Relaxed point defects in NaBi3Se5 (C2/m)

Each is one defect in a periodic cell, named by the atoms that it adds and removes. Nearby atoms may have rearranged, and its site needn't be the most stable one. Unless it was free, the lattice is the bulk crystal's, which may come from another functional.

One Se vacancy (Bi30Na10Se49, charge +2), relaxed in r2SCAN+rVV10:
89
Lattice="7.001 -10.4092 0.0212 7.001 10.4092 0.0212 -1.7058 0 17.3808" pbc="T T T"
Na 7.136 -6.425 0.095
Na 7.062 -2.169 0.07
Na 7.065 2.165 0.08
Na 7.134 6.425 0.097
Se 2.335 1.88 0.548
Se 9.073 -4.199 0.598
Se 2.333 -1.881 0.551
Se 9.009 -0.002 0.627
Se 9.071 4.199 0.6
Bi 3.739 -4.099 1.775
Bi 3.739 4.097 1.776
Bi 10.764 -2.104 1.932
Bi 10.764 2.103 1.93
Se 5.666 -6.221 2.46
Se 5.615 -1.954 2.457
Se 12.675 0 2.468
Se 5.611 1.951 2.461
Se 5.666 6.22 2.463
Bi 3.658 -0.003 2.865
Se 8.661 -4.173 4.235
Se 1.635 -2.095 4.226
Se 1.637 2.09 4.225
Se 8.662 4.156 4.237
Se 8.683 -0.007 4.264
Bi 6.696 -6.206 4.988
Bi 6.854 -2.106 4.964
Bi -0.266 0 4.961
Bi 6.857 2.104 4.968
Bi 6.694 6.202 4.99
Se 4.708 -0.006 5.709
Se 4.862 -4.172 6.008
Se 11.857 -2.089 6.009
Se 11.856 2.086 6.013
Se 4.871 4.17 6.015
Bi 9.913 -4.171 6.801
Bi 2.853 -2.116 6.794
Bi 9.924 -0.003 6.847
Bi 2.853 2.107 6.796
Bi 9.912 4.165 6.803
Se 8.122 -6.235 7.8
Se 8.112 -2.069 7.785
Se 1.131 0.005 7.783
Se 8.109 2.07 7.785
Se 8.12 6.237 7.802
Na 6.12 -8.331 8.705
Na 6.125 -4.16 8.723
Na 6.116 -0.002 8.68
Na 6.127 4.159 8.729
Na 6.12 8.33 8.703
Se 4.153 -6.254 9.632
Se 4.146 -2.065 9.604
Se 11.137 -0.003 9.637
Se 4.147 2.056 9.606
Se 4.153 6.248 9.632
Bi 2.346 -4.167 10.611
Bi 9.34 -2.072 10.641
Bi 2.38 0 10.633
Bi 9.34 2.074 10.643
Bi 2.346 4.168 10.61
Se 7.418 -4.174 11.409
Se 0.407 -2.086 11.381
Se 7.402 0.001 11.379
Se 0.409 2.087 11.383
Se 7.419 4.175 11.416
Bi 5.483 -6.28 12.37
Bi 5.505 -2.089 12.421
Bi 5.504 2.086 12.424
Bi 5.482 6.278 12.369
Bi 12.497 -0.002 12.45
Se 3.631 -4.165 13.154
Se 10.611 -2.076 13.187
Se 3.645 0.003 13.202
Se 10.61 2.085 13.188
Se 3.63 4.174 13.153
Se 6.674 -6.274 14.949
Se -0.319 0.001 14.883
Se 6.673 6.28 14.95
Se 6.616 -2.091 14.955
Se 6.608 2.089 14.96
Bi 1.529 -2.202 15.37
Bi 1.53 2.205 15.368
Bi 8.615 -4.095 15.555
Bi 8.512 0 15.568
Bi 8.607 4.097 15.554
Se 3.317 -4.179 16.758
Se 3.321 4.177 16.759
Se 10.259 -2.064 16.854
Se 10.258 2.068 16.852
Na -1.624 0.002 17.369

One Se vacancy (Bi30Na10Se49, charge -2), loosely relaxed in r2SCAN+rVV10:
89
Lattice="7.001 -10.4092 0.0212 7.001 10.4092 0.0212 -1.7058 0 17.3808" pbc="T T T"
Na 6.95 2.111 0.087
Se 2.015 2.077 0.537
Se 8.975 -4.136 0.567
Se 2.027 -2.085 0.562
Se 9.01 -0.006 0.588
Se 9.027 4.195 0.597
Bi 3.767 0.014 1.796
Bi 3.686 4.212 1.833
Bi 3.74 -4.165 1.862
Bi 10.745 -2.049 1.865
Bi 10.762 2.054 1.865
Se 5.678 -2.07 2.437
Se 5.657 -6.261 2.469
Se 12.655 0 2.464
Se 5.599 2.131 2.504
Se 5.623 6.236 2.468
Se 8.708 -4.213 4.244
Se 1.667 -2.135 4.2
Se 8.691 -0.033 4.241
Se 8.692 4.133 4.24
Se 1.736 2.017 4.266
Bi 6.804 -6.248 4.993
Bi 6.823 -2.101 4.963
Bi -0.138 -0.063 5.014
Bi 6.796 2.06 5.007
Bi 6.829 6.211 4.984
Se 4.903 -4.226 5.918
Se 11.893 -2.112 6.025
Se 4.936 -0.033 6.014
Se 11.902 2.06 6.04
Se 4.945 4.099 6.132
Bi 9.983 -4.211 6.834
Bi 9.969 -0.029 6.819
Bi 2.918 1.985 6.813
Bi 9.968 4.145 6.809
Bi 2.958 -2.11 6.875
Se 1.134 -0.063 7.708
Se 8.17 -6.302 7.769
Se 8.178 -2.116 7.756
Se 8.147 2.069 7.775
Se 8.134 6.236 7.751
Na 6.205 -4.243 8.649
Na 6.177 -8.361 8.728
Na 6.168 -0.044 8.731
Na 6.148 8.317 8.723
Na 6.12 4.053 8.863
Se 4.334 -2.24 9.403
Se 4.156 -6.216 9.593
Se 11.164 0.01 9.605
Se 4.189 6.186 9.589
Se 3.986 1.705 9.88
Bi 2.386 -4.068 10.597
Bi 9.355 2.144 10.644
Bi 9.337 -2.029 10.656
Bi 2.33 4.193 10.682
Se 7.306 -8.209 11.449
Se 7.492 -4.191 11.385
Se 0.377 -2.031 11.386
Se 7.498 0.023 11.407
Se 7.548 4.263 11.432
Bi 3.079 0.231 12.038
Bi 5.337 -1.933 12.17
Bi 5.596 6.379 12.321
Bi 5.513 -6.238 12.363
Bi 12.534 0.041 12.394
Bi 5.351 2.179 12.521
Se 3.547 -3.935 13.134
Se 10.634 -2.051 13.163
Se 10.607 2.141 13.175
Se 3.547 4.245 13.209
Se 6.521 -2.027 14.818
Se 6.56 -6.225 14.929
Se -0.337 0.006 14.861
Se 6.59 6.247 14.918
Se 6.55 2.093 15.025
Bi 8.434 -4.098 15.477
Bi 1.515 -2.16 15.488
Bi 8.426 -0.029 15.477
Bi 1.517 2.165 15.467
Bi 8.506 4.129 15.519
Se 3.263 0.034 16.721
Se 3.237 -4.167 16.789
Se 10.204 -2.083 16.778
Se 10.222 2.089 16.787
Se 3.198 4.209 16.774
Na 5.259 -2.062 17.322
Na 12.253 -0.004 17.339
Na 5.254 -6.26 17.392
Na 5.257 6.254 17.383

One Se vacancy (Bi30Na10Se49, charge -1, atomic moments summing to 0.7 μB), relaxed in r2SCAN+rVV10:
89
Lattice="7.001 -10.4092 0.0212 7.001 10.4092 0.0212 -1.7058 0 17.3808" pbc="T T T"
Na 6.942 -6.255 0.04
Na 6.942 6.258 0.049
Na 13.936 0.001 0.06
Se 8.987 -4.157 0.579
Se 2.002 -2.081 0.59
Se 8.982 0 0.567
Se 2.002 2.08 0.593
Se 8.99 4.159 0.583
Bi 3.71 -4.19 1.857
Bi 10.705 -2.047 1.869
Bi 3.766 -0.001 1.851
Bi 10.709 2.048 1.869
Bi 3.705 4.193 1.861
Se 5.611 -6.268 2.491
Se 5.652 -2.108 2.457
Se 12.598 -0.001 2.512
Se 5.643 2.111 2.464
Se 5.606 6.268 2.497
Se 1.666 -2.092 4.214
Se 8.682 -0.004 4.243
Se 1.67 2.081 4.22
Se 8.682 -4.169 4.251
Se 8.68 4.16 4.252
Bi 6.794 -6.235 5.002
Bi 6.801 -2.084 4.98
Bi -0.178 -0.002 5.032
Bi 6.8 2.085 4.985
Bi 6.794 6.236 5.006
Se 4.908 -4.162 6.046
Se 4.883 0 5.982
Se 11.924 -2.08 6.114
Se 11.918 2.08 6.103
Se 4.914 4.16 6.061
Bi 9.965 -4.169 6.829
Bi 2.922 -2.065 6.78
Bi 9.962 -0.002 6.812
Bi 2.924 2.06 6.784
Bi 9.963 4.167 6.827
Se 1.144 0.002 7.723
Se 8.146 -6.241 7.782
Se 8.158 -2.083 7.784
Se 8.159 2.088 7.784
Se 8.147 6.252 7.784
Na 6.179 -4.154 8.743
Na 6.185 0.001 8.686
Na 6.229 -8.348 8.781
Na 6.195 4.159 8.761
Na 6.238 8.353 8.801
Se 4.203 -6.245 9.591
Se 4.18 -2.032 9.561
Se 11.193 -0.002 9.621
Se 4.192 2.04 9.578
Se 4.208 6.243 9.59
Bi 2.353 -4.201 10.643
Bi 9.386 -2.072 10.63
Bi 9.387 2.079 10.632
Bi 2.349 4.207 10.633
Bi 2.81 0.004 11.028
Se 7.463 -4.148 11.447
Se 7.488 0.006 11.397
Se 0.549 -2.054 11.499
Se 0.54 2.057 11.457
Se 7.478 4.163 11.462
Bi 5.387 -2.014 12.326
Bi 5.373 2.016 12.349
Bi 5.579 -6.28 12.387
Bi 12.565 0 12.439
Bi 5.575 6.278 12.391
Se 3.67 -4.147 13.133
Se 3.658 4.172 13.132
Se 10.674 -2.072 13.16
Se 10.674 2.087 13.16
Se 6.549 -2.058 14.883
Se -0.419 0.004 14.946
Se 6.545 2.061 14.896
Se 6.56 -6.227 14.959
Se 6.553 6.226 14.964
Bi 8.481 -4.118 15.513
Bi 1.469 -2.129 15.52
Bi 8.444 0.001 15.48
Bi 1.477 2.13 15.526
Bi 8.479 4.119 15.515
Se 3.199 -4.183 16.787
Se 10.203 -2.08 16.803
Se 3.224 0.002 16.761
Se 10.204 2.083 16.803
Se 3.198 4.188 16.792
Na 5.24 -2.086 17.353
Na 5.239 2.089 17.369

One Bi vacancy (Bi29Na10Se50, charge -3), relaxed in r2SCAN+rVV10:
89
Lattice="7.001 -10.4092 0.0212 7.001 10.4092 0.0212 -1.7058 0 17.3808" pbc="T T T"
Na 7.021 -2.092 0.036
Na 7.021 2.095 0.037
Na 13.93 0 0.254
Se 2.027 -2.081 0.64
Se 9.041 0.001 0.632
Se 2.024 2.079 0.642
Se 9.006 -4.193 0.658
Se 9.009 4.192 0.658
Bi 3.673 -4.157 1.964
Bi 10.877 -1.954 2.004
Bi 3.753 0 1.972
Bi 10.879 1.957 2.001
Bi 3.672 4.16 1.967
Se 5.668 -6.241 2.486
Se 5.663 -2.092 2.489
Se 5.661 2.092 2.489
Se 5.668 6.242 2.483
Se 12.638 0 2.796
Se 1.788 -2.209 4.144
Se 1.784 2.19 4.149
Se 8.657 -4.158 4.247
Se 8.656 4.141 4.248
Se 8.645 -0.006 4.257
Bi 6.894 -6.335 4.954
Bi 6.772 -2.097 5.022
Bi 6.774 2.092 5.02
Bi 6.891 6.33 4.951
Se 4.911 -4.187 6.041
Se 11.804 -2.102 5.961
Se 4.872 -0.005 5.965
Se 11.808 2.096 5.979
Se 4.907 4.184 6.032
Bi 2.889 -2.123 6.663
Bi 10.009 -0.002 6.742
Bi 2.887 2.115 6.662
Bi 10.021 -4.088 6.752
Bi 10.021 4.082 6.759
Se 1.157 -0.001 7.738
Se 8.113 -6.307 7.815
Se 8.139 -2.076 7.806
Se 8.136 2.08 7.806
Se 8.113 6.308 7.816
Na 6.161 -8.369 8.613
Na 6.155 8.366 8.601
Na 6.182 -4.176 8.683
Na 6.154 0 8.662
Na 6.179 4.175 8.68
Se 4.165 -6.249 9.61
Se 4.181 -2.083 9.614
Se 11.166 -0.002 9.649
Se 4.182 2.081 9.616
Se 4.165 6.246 9.609
Bi 2.315 0.002 10.398
Bi 2.343 -4.153 10.533
Bi 2.344 4.156 10.533
Bi 9.351 -2.079 10.599
Bi 9.352 2.082 10.599
Se 0.396 -2.072 11.338
Se 0.401 2.076 11.346
Se 7.423 -4.17 11.376
Se 7.424 0.003 11.38
Se 7.423 4.176 11.375
Bi 5.504 -6.245 12.403
Bi 5.448 -2.063 12.417
Bi 5.448 2.064 12.416
Bi 5.503 6.246 12.4
Bi 12.519 0.001 12.477
Se 3.618 -4.155 13.141
Se 3.613 0.007 13.138
Se 3.617 4.168 13.14
Se 10.626 -2.08 13.168
Se 10.625 2.093 13.169
Se 6.626 -6.264 14.931
Se 6.631 -2.088 14.947
Se 6.63 2.089 14.947
Se 6.628 6.266 14.929
Se -0.447 -0.001 15.008
Bi 8.532 -4.173 15.637
Bi 1.53 -2.069 15.578
Bi 8.528 0.002 15.571
Bi 1.527 2.07 15.58
Bi 8.532 4.175 15.635
Se 3.217 -4.137 16.858
Se 10.253 -2.074 16.862
Se 3.236 0.002 16.879
Se 10.257 2.077 16.86
Se 3.215 4.138 16.861
Na 5.282 -6.222 17.391
Na 5.283 6.225 17.389

One Bi vacancy (Bi29Na10Se50, charge -2, atomic moments summing to 0.6 μB), relaxed in r2SCAN+rVV10:
89
Lattice="7.001 -10.4092 0.0212 7.001 10.4092 0.0212 -1.7058 0 17.3808" pbc="T T T"
Na 6.977 -6.218 0.021
Na 7.008 -2.089 0.024
Na 7.009 2.091 0.025
Na 6.98 6.222 0.02
Na 13.927 0 0.261
Se 2.018 -2.08 0.64
Se 9.033 0 0.618
Se 2.014 2.082 0.643
Se 9.002 -4.181 0.655
Se 9.005 4.181 0.655
Bi 3.674 -4.142 1.957
Bi 10.864 -1.969 1.973
Bi 3.75 0.001 1.964
Bi 10.866 1.971 1.967
Bi 3.67 4.147 1.963
Se 5.655 -6.246 2.504
Se 5.665 -2.092 2.487
Se 5.662 2.094 2.486
Se 5.655 6.247 2.503
Se 12.609 0.001 2.832
Se 1.791 -2.205 4.146
Se 8.658 -4.153 4.239
Se 8.643 -0.008 4.246
Se 1.789 2.186 4.15
Se 8.655 4.137 4.237
Bi 6.902 -6.336 4.966
Bi 6.779 -2.098 5.019
Bi 6.779 2.092 5.015
Bi 6.896 6.331 4.966
Se 4.914 -4.182 6.04
Se 11.808 -2.106 5.958
Se 4.88 -0.004 5.97
Se 11.809 2.097 5.967
Se 4.913 4.179 6.033
Bi 10.027 -4.092 6.748
Bi 2.893 -2.117 6.672
Bi 10.011 -0.004 6.738
Bi 2.891 2.111 6.672
Bi 10.027 4.086 6.748
Se 1.167 -0.003 7.748
Se 8.121 -6.308 7.816
Se 8.15 -2.08 7.8
Se 8.151 2.084 7.797
Se 8.124 6.307 7.818
Na 6.161 -8.368 8.613
Na 6.156 8.365 8.605
Na 6.184 -4.175 8.687
Na 6.157 -0.001 8.666
Na 6.181 4.173 8.685
Se 4.16 -6.251 9.6
Se 4.181 -2.084 9.615
Se 11.163 -0.002 9.64
Se 4.182 2.079 9.619
Se 4.163 6.245 9.604
Bi 2.316 0.001 10.42
Bi 2.343 -4.154 10.548
Bi 2.344 4.156 10.546
Bi 9.356 -2.077 10.605
Bi 9.356 2.081 10.605
Se 0.397 -2.075 11.347
Se 7.424 -4.169 11.381
Se 7.422 0.002 11.383
Se 0.4 2.077 11.351
Se 7.423 4.172 11.381
Bi 5.503 -6.242 12.401
Bi 5.449 -2.062 12.413
Bi 5.448 2.063 12.414
Bi 5.502 6.243 12.4
Bi 12.517 0.001 12.478
Se 3.619 -4.153 13.146
Se 3.619 0.006 13.148
Se 3.619 4.164 13.144
Se 10.627 -2.083 13.172
Se 10.626 2.094 13.171
Se 6.62 -6.251 14.938
Se 6.637 -2.079 14.944
Se 6.637 2.084 14.944
Se 6.623 6.255 14.937
Se -0.452 0.001 15.01
Bi 8.535 -4.171 15.628
Bi 1.523 -2.07 15.577
Bi 8.541 0.002 15.556
Bi 1.522 2.073 15.581
Bi 8.537 4.175 15.625
Se 3.215 -4.137 16.852
Se 10.266 -2.071 16.855
Se 3.232 0.003 16.873
Se 10.269 2.074 16.85
Se 3.213 4.141 16.857

One interstitial Se atom (Bi30Na10Se51, charge -2), loosely relaxed in r2SCAN+rVV10:
91
Lattice="7.001 -10.4092 0.0212 7.001 10.4092 0.0212 -1.7058 0 17.3808" pbc="T T T"
Na 6.973 -6.243 0.054
Na 13.973 0.003 0.114
Na 6.975 2.075 0.055
Na 6.98 6.234 0.085
Se 9.035 -4.134 0.527
Se 9.039 -0.037 0.521
Se 2.018 -2.085 0.637
Se 2.015 2.073 0.622
Se 9.018 4.165 0.64
Bi 10.875 -2.088 1.672
Bi 3.761 -4.182 1.915
Bi 3.763 0.006 1.92
Bi 10.69 2.01 1.913
Bi 3.695 4.222 1.888
Se 5.702 -2.087 2.423
Se 5.583 -6.341 2.495
Se 5.584 2.168 2.495
Se 5.656 6.24 2.535
Se 12.646 -0.001 2.57
Se 8.419 0.529 4.139
Se 8.4 -4.69 4.151
Se 1.703 -2.078 4.255
Se 1.642 1.995 4.278
Se 8.632 4.269 4.306
Se 9.989 -2.098 4.525
Bi 7.165 -2.084 4.781
Bi 6.654 -6.467 5.059
Bi -0.222 -0.096 5.13
Bi 6.673 2.296 5.054
Bi 6.764 6.361 5.141
Se 4.884 -4.17 5.958
Se 4.883 0.011 5.955
Se 11.773 1.898 6.129
Se 4.781 4.358 6.076
Bi 9.864 -4.069 6.592
Bi 9.889 -0.108 6.581
Bi 3.062 -2.079 6.742
Se 5.324 8.356 6.733
Bi 2.941 2.068 6.787
Bi 9.937 4.184 6.814
Se 8.11 -6.26 7.817
Se 7.989 -2.075 7.838
Se 1.207 0.025 7.807
Se 8.115 2.098 7.812
Se 8.194 6.245 7.826
Na 6.174 -8.363 8.723
Na 6.139 -4.189 8.664
Na 6.137 0.031 8.662
Na 6.172 4.203 8.713
Na 6.381 8.327 9.224
Se 4.171 -6.268 9.634
Se 4.166 -2.081 9.634
Se 11.115 -0.015 9.627
Se 4.172 2.109 9.634
Se 4.115 6.26 9.599
Bi 9.327 -2.08 10.503
Bi 9.34 2.069 10.548
Bi 2.34 4.183 10.53
Bi 2.399 -4.17 10.656
Bi 2.4 0.012 10.663
Se 7.39 -4.184 11.412
Se 7.392 0.024 11.41
Se 0.427 2.059 11.415
Se 7.425 4.194 11.428
Se 0.61 -2.074 11.733
Bi 5.52 -6.27 12.427
Bi 5.536 -2.084 12.403
Bi 5.523 2.108 12.424
Bi 5.449 6.233 12.44
Bi 12.448 0.01 12.461
Se 10.582 -2.078 13.118
Se 3.603 4.19 13.146
Se 3.659 -4.183 13.185
Se 3.666 0.033 13.189
Se 10.601 2.071 13.168
Se 6.658 -2.082 14.901
Se 6.593 -6.254 14.963
Se -0.437 0.019 14.967
Se 6.598 2.086 14.962
Se 6.569 6.222 14.984
Bi 8.566 -4.187 15.478
Bi 1.445 -2.081 15.541
Bi 8.575 0.019 15.474
Bi 1.512 2.077 15.557
Bi 8.516 4.16 15.576
Se 10.382 -2.087 16.543
Se 3.219 -4.175 16.826
Se 3.218 0.01 16.826
Se 10.226 2.069 16.834
Se 3.227 4.171 16.812
Na 5.27 -2.083 17.321

One interstitial Bi atom (Bi31Na10Se50, charge +5), loosely relaxed in r2SCAN+rVV10:
91
Lattice="7.001 -10.4092 0.0212 7.001 10.4092 0.0212 -1.7058 0 17.3808" pbc="T T T"
Se 2.01 -2.108 0.49
Se 8.984 -0.089 0.523
Se 8.997 4.147 0.526
Se 9.875 -5.001 0.635
Se 1.94 2.067 0.566
Bi 10.83 -2.283 1.686
Bi 3.503 0.168 1.706
Bi 3.438 -4.184 1.754
Bi 7.166 -4.139 1.843
Bi 10.57 1.819 1.765
Se 12.548 -0.135 2.484
Se 5.561 2.14 2.507
Se 5.646 -6.25 2.575
Se 5.568 -2.07 2.595
Se 5.744 6.154 2.554
Bi 3.833 4.206 3.147
Se 1.722 -2.07 4.234
Se 8.686 -4.118 4.273
Se 8.695 0.013 4.257
Se 1.662 2.052 4.277
Se 8.721 4.191 4.267
Bi -0.251 -0.065 4.991
Bi 6.922 2.066 5.007
Bi 6.947 6.306 5.069
Bi 6.807 -6.294 5.186
Bi 6.77 -1.98 5.186
Se 4.848 4.202 5.969
Se 4.955 -4.148 6.08
Se 11.92 -2.07 6.131
Se 4.947 0.012 6.103
Se 11.942 2.095 6.058
Bi 2.98 -2.082 6.819
Bi 9.976 0.014 6.826
Bi 2.916 2.044 6.837
Bi 9.972 4.184 6.839
Bi 10.018 -4.122 7.01
Se 8.178 -6.228 7.84
Se 8.159 -2.045 7.821
Se 1.151 -0.008 7.76
Se 8.165 2.118 7.79
Se 8.184 6.249 7.835
Na 6.195 -8.321 8.762
Na 6.18 -4.152 8.792
Na 6.21 0.034 8.819
Na 6.22 4.163 8.774
Na 6.211 8.344 8.781
Se 4.175 -6.228 9.626
Se 11.177 0.032 9.64
Se 4.185 2.099 9.629
Se 4.179 6.244 9.591
Se 4.192 -2.076 9.652
Bi 2.413 -4.149 10.615
Bi 2.404 0.017 10.623
Bi 9.405 2.098 10.648
Bi 9.418 -2.017 10.658
Bi 2.422 4.137 10.655
Se 0.479 -2.055 11.469
Se 0.465 2.099 11.457
Se 7.466 4.171 11.491
Se 7.545 -4.141 11.597
Se 7.491 0.016 11.557
Bi 5.428 -6.248 12.427
Bi 12.594 0.045 12.382
Bi 5.587 2.069 12.406
Bi 5.621 6.252 12.433
Bi 5.433 -2.051 12.483
Se 3.61 -4.147 13.19
Se 10.676 -2.049 13.152
Se 3.637 0.035 13.19
Se 10.653 2.092 13.208
Se 3.676 4.184 13.179
Bi 8.675 -4.144 14.45
Se 6.593 -6.029 14.922
Se -0.429 -0.028 14.916
Se 6.631 6.25 14.947
Se 6.635 -2.25 15.006
Se 6.57 2.084 14.98
Bi 1.487 -2 15.381
Bi 8.515 -0.104 15.414
Bi 8.484 4.064 15.434
Bi 1.373 2.178 15.456
Se 2.849 4.541 16.549
Se 10.195 -2.172 16.587
Se 3.114 0.181 16.716
Se 10.125 1.949 16.745
Se 3.38 -4.18 16.936
Na 5.104 -6.629 17.189
Na 4.998 -1.692 17.185
Na 5.19 6.227 17.349
Na 12.181 -0.071 17.402
Na 5.092 2.258 17.377

One interstitial Bi atom (Bi31Na10Se50, charge +3), relaxed in r2SCAN+rVV10:
91
Lattice="7.001 -10.4092 0.0212 7.001 10.4092 0.0212 -1.7058 0 17.3808" pbc="T T T"
Na 6.858 -6.323 0.031
Na 6.856 2.153 0.024
Na 13.88 -0.047 0.183
Na 6.879 6.285 0.16
Se 8.97 -4.19 0.276
Se 8.971 0.02 0.27
Se 1.989 -2.085 0.635
Se 1.997 2.085 0.584
Se 8.997 4.155 0.604
Bi 10.563 -2.084 0.931
Bi 10.639 2.069 1.794
Bi 3.642 4.165 1.777
Bi 3.714 -4.166 1.913
Bi 3.716 -0.007 1.91
Se 5.566 -6.321 2.513
Se 5.656 -2.085 2.472
Se 5.573 2.151 2.51
Se 12.483 -0.116 2.692
Se 5.483 6.359 2.674
Bi 10.824 -2.085 3.948
Se 8.66 -4.168 4.319
Se 1.72 -2.088 4.279
Se 8.658 0.004 4.314
Se 1.691 2.089 4.261
Se 8.693 4.145 4.285
Bi 6.685 -6.321 5.033
Bi 6.753 -2.078 4.997
Bi 6.692 2.156 5.032
Bi -0.032 0.05 5.069
Bi 6.967 6.196 5.089
Se 4.904 -4.179 6.089
Se 4.904 0.014 6.092
Se 4.913 4.164 6.127
Se 11.928 2.088 6.161
Se 5.013 8.327 6.391
Bi 2.977 -2.082 6.865
Bi 2.986 2.078 6.855
Bi 9.988 4.17 6.88
Bi 9.864 -4.242 6.997
Bi 9.866 0.077 6.997
Se 8.11 -6.257 7.843
Se 8.119 -2.07 7.833
Se 1.154 -0.01 7.814
Se 8.112 2.1 7.843
Se 8.155 6.259 7.835
Na 6.177 -8.349 8.821
Na 6.167 -4.165 8.809
Na 6.165 0.01 8.815
Na 6.17 4.197 8.811
Na 6.291 8.329 9.032
Se 4.163 -6.244 9.629
Se 4.161 -2.08 9.625
Se 4.161 2.086 9.627
Se 4.166 6.26 9.646
Se 11.166 -0.011 9.664
Bi 9.385 -2.078 10.624
Bi 2.399 -4.164 10.674
Bi 2.399 0.009 10.675
Bi 9.376 2.102 10.692
Bi 2.375 4.155 10.67
Se 0.478 2.087 11.475
Se 7.476 4.17 11.488
Se 7.493 -4.17 11.563
Se 0.542 -2.075 11.628
Se 7.502 0.021 11.585
Bi 5.51 -6.246 12.415
Bi 5.484 -2.082 12.416
Bi 5.509 2.086 12.413
Bi 12.566 0.014 12.513
Bi 5.56 6.234 12.492
Se 10.681 -2.072 13.115
Se 3.652 -4.163 13.197
Se 3.654 0.018 13.197
Se 10.647 2.093 13.21
Se 3.643 4.174 13.19
Se 6.616 -2.084 14.886
Se 6.523 -6.335 14.954
Se -0.468 0.002 15.033
Se 6.528 2.167 14.951
Bi 8.455 -4.307 15.13
Bi 8.456 0.134 15.118
Se 6.532 6.237 15.053
Bi 1.454 -2.088 15.55
Bi 1.518 2.018 15.518
Bi 8.522 4.221 15.539
Se 10.356 -2.086 16.18
Se 3.192 4.222 16.745
Se 3.193 -4.174 16.835
Se 3.191 0.006 16.831
Se 10.192 2.019 16.763
Na 5.164 -2.083 17.31

One interstitial Bi atom (Bi31Na10Se50, charge +4, atomic moments summing to 0.6 μB), relaxed in r2SCAN+rVV10:
91
Lattice="7.001 -10.4092 0.0212 7.001 10.4092 0.0212 -1.7058 0 17.3808" pbc="T T T"
Na 13.923 -0.065 0.051
Se 2.015 -2.119 0.523
Se 8.984 -0.07 0.531
Se 9.649 -4.845 0.625
Se 1.96 2.099 0.584
Se 9.025 4.158 0.561
Bi 10.766 -2.293 1.693
Bi 3.518 -4.171 1.797
Bi 3.516 0.166 1.774
Bi 10.603 1.819 1.808
Bi 7.211 -4.165 1.917
Se 12.557 -0.147 2.492
Se 5.548 2.172 2.484
Se 5.686 6.149 2.52
Se 5.65 -6.328 2.571
Se 5.547 -1.949 2.584
Bi 3.754 4.223 3.026
Se 1.686 -2.071 4.226
Se 8.7 4.19 4.249
Se 8.678 -4.113 4.312
Se 8.678 0.021 4.254
Se 1.64 2.05 4.278
Bi -0.271 -0.056 4.976
Bi 6.888 2.085 4.974
Bi 6.905 6.296 5.04
Bi 6.72 -1.956 5.131
Bi 6.767 -6.301 5.177
Se 4.803 4.2 5.9
Se 4.919 -4.143 6.047
Se 11.902 -2.074 6.121
Se 4.923 0.029 6.105
Se 11.92 2.095 6.067
Bi 2.959 -2.074 6.818
Bi 9.953 0.005 6.836
Bi 2.9 2.059 6.83
Bi 9.948 4.189 6.834
Bi 10.013 -4.125 7.022
Se 8.147 -6.226 7.824
Se 8.148 -2.046 7.817
Se 1.148 -0.001 7.768
Se 8.151 2.115 7.778
Se 8.156 6.258 7.806
Na 6.207 4.16 8.727
Na 6.192 -8.327 8.764
Na 6.169 -4.143 8.769
Na 6.204 0.031 8.806
Na 6.197 8.361 8.771
Se 4.171 -6.228 9.606
Se 4.186 -2.078 9.641
Se 11.169 0.03 9.637
Se 4.187 2.095 9.62
Se 4.188 6.246 9.58
Bi 2.411 -4.148 10.609
Bi 2.412 0.017 10.626
Bi 9.41 2.094 10.64
Bi 2.401 4.147 10.634
Bi 9.402 -2.034 10.662
Se 0.474 -2.054 11.443
Se 0.468 2.091 11.445
Se 7.452 4.169 11.439
Se 7.488 0.012 11.526
Se 7.555 -4.146 11.588
Bi 5.47 -6.247 12.426
Bi 12.597 0.032 12.425
Bi 5.597 2.062 12.406
Bi 5.64 6.25 12.427
Bi 5.468 -2.074 12.509
Se 3.678 4.186 13.123
Se 3.614 -4.157 13.178
Se 10.68 -2.064 13.155
Se 3.656 0.023 13.193
Se 10.664 2.102 13.202
Bi 8.786 -4.205 14.61
Se 6.642 -6.053 14.913
Se -0.417 -0.025 14.939
Se 6.653 6.237 14.942
Se 6.672 -2.272 15.015
Se 6.615 2.091 14.975
Bi 1.485 -1.993 15.412
Bi 8.519 -0.108 15.429
Bi 1.475 2.209 15.509
Bi 8.528 4.083 15.481
Se 3.035 4.406 16.517
Se 10.204 -2.182 16.624
Se 3.12 0.154 16.776
Se 10.144 1.939 16.78
Se 3.387 -4.18 16.944
Na 5.13 -6.601 17.19
Na 5.026 -1.734 17.204
Na 5.101 2.283 17.349
Na 5.208 6.195 17.348
